Relaxed surfaces of Pt7Zn11Cu2 (P4/mmm)

Miller indices refer to the conventional cell with roughly a = 4.0 Å, c = 17.3 Å. A slab's termination, or an adsorbate's site, needn't be the most stable one. Unless it was free, the lattice is the bulk crystal's, which may come from another functional.

A (115) slab (8 Cu, 28 Pt and 44 Zn atoms), relaxed in r2SCAN:
80
Lattice="5.5763 0 0 2.7882 22.6567 0 0 0 20.8985" pbc="T T F"
Zn 4.179 11.841 6.892
Zn 6.973 11.84 6.892
Zn 1.383 7.35 7.028
Zn 4.192 7.35 7.029
Zn 4.197 16.507 7.048
Zn 6.955 16.507 7.048
Zn 4.209 21.01 7.007
Zn 6.943 21.011 7.009
Zn 1.368 2.824 7.127
Zn 4.207 2.824 7.126
Zn 2.79 14.119 7.074
Pt 2.788 9.648 7.163
Pt 5.576 9.674 7.194
Pt 2.788 18.804 7.21
Pt 5.576 18.804 7.21
Pt 2.787 0.598 7.35
Cu 5.576 0.592 7.301
Cu 2.786 5.119 7.336
Pt 5.576 5.061 7.345
Pt 5.576 14.111 7.32
Pt 2.787 7.741 9.266
Pt 5.576 7.744 9.284
Zn 1.423 10.044 9.301
Zn 4.154 10.043 9.302
Zn 5.576 12.328 9.272
Pt 2.788 16.887 9.285
Pt 5.576 16.854 9.28
Zn 4.189 19.196 9.347
Zn 6.963 19.197 9.346
Pt 2.789 21.436 9.299
Cu 5.576 21.425 9.322
Zn 1.384 1.052 9.439
Zn 4.192 1.052 9.439
Pt 2.788 3.271 9.385
Cu 5.576 3.266 9.398
Zn 4.163 14.653 9.445
Zn 6.99 14.653 9.445
Zn 1.4 5.519 9.453
Zn 4.176 5.52 9.452
Pt 2.789 12.359 9.463
Pt 5.576 10.652 11.436
Zn 4.189 17.491 11.446
Zn 6.965 17.492 11.446
Zn 1.375 8.358 11.453
Zn 4.201 8.358 11.453
Cu 2.789 19.745 11.5
Pt 5.577 19.74 11.513
Zn 4.173 21.959 11.46
Zn 6.981 21.959 11.459
Cu 2.789 1.586 11.576
Pt 5.576 1.575 11.599
Zn 1.402 3.814 11.552
Zn 4.175 3.815 11.552
Pt 5.576 6.124 11.614
Pt 2.788 6.157 11.619
Zn 2.789 10.683 11.626
Zn 4.211 12.968 11.597
Zn 6.942 12.967 11.597
Pt 2.789 15.267 11.615
Pt 5.577 15.27 11.632
Pt 5.578 22.413 13.549
Pt 2.788 8.9 13.578
Cu 5.578 17.892 13.563
Pt 2.788 17.95 13.554
Cu 2.788 22.419 13.597
Pt 2.789 4.207 13.689
Pt 5.577 4.207 13.688
Pt 2.788 13.337 13.705
Pt 5.576 13.363 13.736
Zn 5.575 8.892 13.825
Zn 4.158 20.187 13.772
Zn 6.997 20.187 13.772
Zn 1.422 2 13.89
Zn 4.156 2.001 13.891
Zn 1.41 6.504 13.85
Zn 4.168 6.504 13.85
Zn 4.172 15.661 13.869
Zn 6.981 15.66 13.87
Zn 1.391 11.171 14.006
Zn 4.186 11.17 14.007

A (115) slab with H added as an adsorbate (8 Cu, 1 H, 28 Pt and 44 Zn atoms), relaxed in r2SCAN with the first 40 atoms held:
81
Lattice="5.5763 0 0 2.7882 22.6567 0 0 0 20.8985" pbc="T T F"
Zn 4.179 11.841 5.642
Zn 6.973 11.84 5.642
Zn 1.383 7.35 5.778
Zn 4.192 7.35 5.779
Zn 2.79 14.119 5.824
Zn 4.197 16.507 5.798
Zn 6.955 16.507 5.798
Zn 4.209 21.01 5.757
Zn 6.943 21.011 5.759
Zn 1.368 2.824 5.877
Zn 4.207 2.824 5.876
Pt 2.788 9.648 5.913
Pt 5.576 9.674 5.944
Pt 2.788 18.804 5.96
Pt 5.576 18.804 5.96
Pt 2.787 0.598 6.1
Cu 5.576 0.592 6.051
Cu 2.786 5.119 6.086
Pt 5.576 5.061 6.095
Pt 5.576 14.111 6.07
Pt 2.787 7.741 8.016
Pt 5.576 7.744 8.034
Zn 5.576 12.328 8.022
Pt 2.788 16.887 8.035
Pt 5.576 16.854 8.03
Pt 2.789 21.436 8.049
Pt 2.788 3.271 8.135
Cu 5.576 3.266 8.148
Zn 1.423 10.044 8.051
Zn 4.154 10.043 8.052
Zn 4.189 19.196 8.097
Zn 6.963 19.197 8.096
Cu 5.576 21.425 8.072
Zn 1.384 1.052 8.189
Zn 4.192 1.052 8.189
Zn 1.4 5.519 8.203
Zn 4.176 5.52 8.202
Pt 2.789 12.359 8.213
Zn 4.163 14.653 8.195
Zn 6.99 14.653 8.195
Zn 1.363 8.345 10.205
Zn 4.206 8.344 10.205
Pt 5.574 10.648 10.187
Zn 4.184 17.492 10.198
Zn 6.964 17.493 10.197
Cu 2.784 19.747 10.248
Zn 4.173 21.959 10.206
Zn 6.974 21.957 10.206
Cu 2.784 1.592 10.306
Zn 1.386 3.822 10.317
Zn 4.183 3.822 10.316
Zn 4.209 12.965 10.348
Zn 6.939 12.966 10.348
Pt 5.572 19.736 10.263
Pt 5.571 1.578 10.357
Pt 5.572 6.079 10.359
Pt 2.784 6.154 10.374
Zn 2.785 10.675 10.368
Pt 2.785 15.268 10.362
Pt 5.573 15.274 10.378
Pt 2.786 8.916 12.32
Cu 5.574 17.907 12.316
Pt 2.786 17.961 12.307
Cu 2.784 22.429 12.335
Pt 5.573 22.432 12.3
Pt 2.784 4.256 12.451
Pt 2.785 13.349 12.454
Pt 5.572 13.384 12.485
Zn 4.155 20.201 12.516
Zn 6.991 20.2 12.515
Zn 1.431 2.035 12.579
Zn 4.138 2.035 12.581
Pt 5.572 4.282 12.552
Zn 1.401 6.56 12.605
Zn 4.168 6.559 12.606
Zn 5.571 8.925 12.584
Zn 4.169 15.678 12.617
Zn 6.979 15.678 12.617
Zn 1.386 11.186 12.757
Zn 4.182 11.186 12.762
H 5.572 3.782 14.056

A (115) slab with H added as an adsorbate (8 Cu, 1 H, 28 Pt and 44 Zn atoms), relaxed in r2SCAN with the first 40 atoms held:
81
Lattice="5.5763 0 0 2.7882 22.6567 0 0 0 20.8985" pbc="T T F"
Zn 4.179 11.841 5.642
Zn 6.973 11.84 5.642
Zn 1.383 7.35 5.778
Zn 4.192 7.35 5.779
Zn 2.79 14.119 5.824
Zn 4.197 16.507 5.798
Zn 6.955 16.507 5.798
Zn 4.209 21.01 5.757
Zn 6.943 21.011 5.759
Zn 1.368 2.824 5.877
Zn 4.207 2.824 5.876
Pt 2.788 9.648 5.913
Pt 5.576 9.674 5.944
Pt 2.788 18.804 5.96
Pt 5.576 18.804 5.96
Pt 2.787 0.598 6.1
Cu 5.576 0.592 6.051
Cu 2.786 5.119 6.086
Pt 5.576 5.061 6.095
Pt 5.576 14.111 6.07
Pt 2.787 7.741 8.016
Pt 5.576 7.744 8.034
Zn 5.576 12.328 8.022
Pt 2.788 16.887 8.035
Pt 5.576 16.854 8.03
Pt 2.789 21.436 8.049
Pt 2.788 3.271 8.135
Cu 5.576 3.266 8.148
Zn 1.423 10.044 8.051
Zn 4.154 10.043 8.052
Zn 4.189 19.196 8.097
Zn 6.963 19.197 8.096
Cu 5.576 21.425 8.072
Zn 1.384 1.052 8.189
Zn 4.192 1.052 8.189
Zn 1.4 5.519 8.203
Zn 4.176 5.52 8.202
Pt 2.789 12.359 8.213
Zn 4.163 14.653 8.195
Zn 6.99 14.653 8.195
Zn 1.371 8.359 10.208
Zn 4.197 8.357 10.205
Pt 5.575 10.653 10.181
Zn 4.185 17.494 10.195
Zn 6.962 17.495 10.193
Cu 2.785 19.744 10.248
Zn 4.169 21.959 10.203
Zn 6.981 21.959 10.203
Cu 2.785 1.588 10.316
Pt 5.572 1.589 10.349
Zn 1.394 3.83 10.332
Zn 4.17 3.818 10.32
Zn 4.21 12.97 10.347
Zn 6.938 12.97 10.347
Pt 5.572 19.741 10.267
Pt 2.781 6.144 10.364
Pt 5.569 6.116 10.361
Zn 2.785 10.684 10.375
Pt 2.784 15.269 10.364
Pt 5.573 15.276 10.379
Pt 2.79 8.924 12.33
Pt 2.784 17.947 12.302
Cu 5.574 17.897 12.315
Cu 2.781 22.407 12.34
Pt 5.578 22.405 12.294
Pt 2.794 4.243 12.519
Pt 5.545 4.246 12.524
Pt 2.785 13.345 12.454
Pt 5.572 13.38 12.486
Zn 4.152 20.182 12.521
Zn 6.995 20.18 12.518
Zn 1.416 1.955 12.577
Zn 4.148 2 12.634
Zn 1.399 6.585 12.568
Zn 4.159 6.561 12.61
Zn 5.566 8.931 12.59
Zn 4.17 15.673 12.62
Zn 6.977 15.671 12.622
Zn 1.383 11.185 12.767
Zn 4.184 11.187 12.775
H 1.352 3.999 13.561

A (115) slab with CH3 added as an adsorbate (1 C, 8 Cu, 3 H, 28 Pt and 44 Zn atoms), relaxed in r2SCAN with the first 40 atoms held:
84
Lattice="5.5763 0 0 2.7882 22.6567 0 0 0 20.8985" pbc="T T F"
Zn 4.179 11.841 5.642
Zn 6.973 11.84 5.642
Zn 1.383 7.35 5.778
Zn 4.192 7.35 5.779
Zn 2.79 14.119 5.824
Zn 4.197 16.507 5.798
Zn 6.955 16.507 5.798
Zn 4.209 21.01 5.757
Zn 6.943 21.011 5.759
Zn 1.368 2.824 5.877
Zn 4.207 2.824 5.876
Pt 2.788 9.648 5.913
Pt 5.576 9.674 5.944
Pt 2.788 18.804 5.96
Pt 5.576 18.804 5.96
Pt 2.787 0.598 6.1
Cu 5.576 0.592 6.051
Cu 2.786 5.119 6.086
Pt 5.576 5.061 6.095
Pt 5.576 14.111 6.07
Pt 2.787 7.741 8.016
Pt 5.576 7.744 8.034
Zn 5.576 12.328 8.022
Pt 2.788 16.887 8.035
Pt 5.576 16.854 8.03
Pt 2.789 21.436 8.049
Pt 2.788 3.271 8.135
Cu 5.576 3.266 8.148
Zn 1.423 10.044 8.051
Zn 4.154 10.043 8.052
Zn 4.189 19.196 8.097
Zn 6.963 19.197 8.096
Cu 5.576 21.425 8.072
Zn 1.384 1.052 8.189
Zn 4.192 1.052 8.189
Zn 1.4 5.519 8.203
Zn 4.176 5.52 8.202
Pt 2.789 12.359 8.213
Zn 4.163 14.653 8.195
Zn 6.99 14.653 8.195
Zn 1.365 8.342 10.206
Zn 4.205 8.341 10.205
Pt 5.574 10.647 10.186
Zn 4.183 17.491 10.198
Zn 6.964 17.492 10.196
Cu 2.784 19.745 10.247
Zn 4.174 21.954 10.204
Zn 6.973 21.953 10.204
Cu 2.784 1.595 10.294
Zn 1.371 3.825 10.338
Zn 4.199 3.825 10.337
Zn 4.209 12.965 10.349
Zn 6.938 12.965 10.349
Pt 5.572 19.732 10.263
Pt 5.571 1.573 10.35
Pt 2.784 6.144 10.366
Pt 5.572 6.074 10.361
Zn 2.785 10.678 10.364
Pt 2.785 15.268 10.362
Pt 5.573 15.274 10.378
Pt 2.786 8.933 12.321
Cu 5.574 17.908 12.317
Pt 2.786 17.96 12.308
Cu 2.784 22.429 12.334
Pt 5.573 22.425 12.296
Zn 1.436 2.033 12.545
Zn 4.133 2.034 12.546
Pt 2.784 4.259 12.454
Pt 2.785 13.355 12.455
Pt 5.573 13.39 12.487
Zn 4.154 20.199 12.516
Zn 6.993 20.197 12.515
Pt 5.572 4.306 12.634
Zn 1.406 6.584 12.584
Zn 4.164 6.582 12.584
Zn 5.571 8.938 12.578
Zn 4.169 15.681 12.618
Zn 6.978 15.681 12.618
Zn 1.385 11.195 12.761
Zn 4.183 11.195 12.766
C 5.573 3.885 14.708
H 5.529 2.828 14.973
H 0.91 4.304 15.128
H 4.705 4.381 15.14
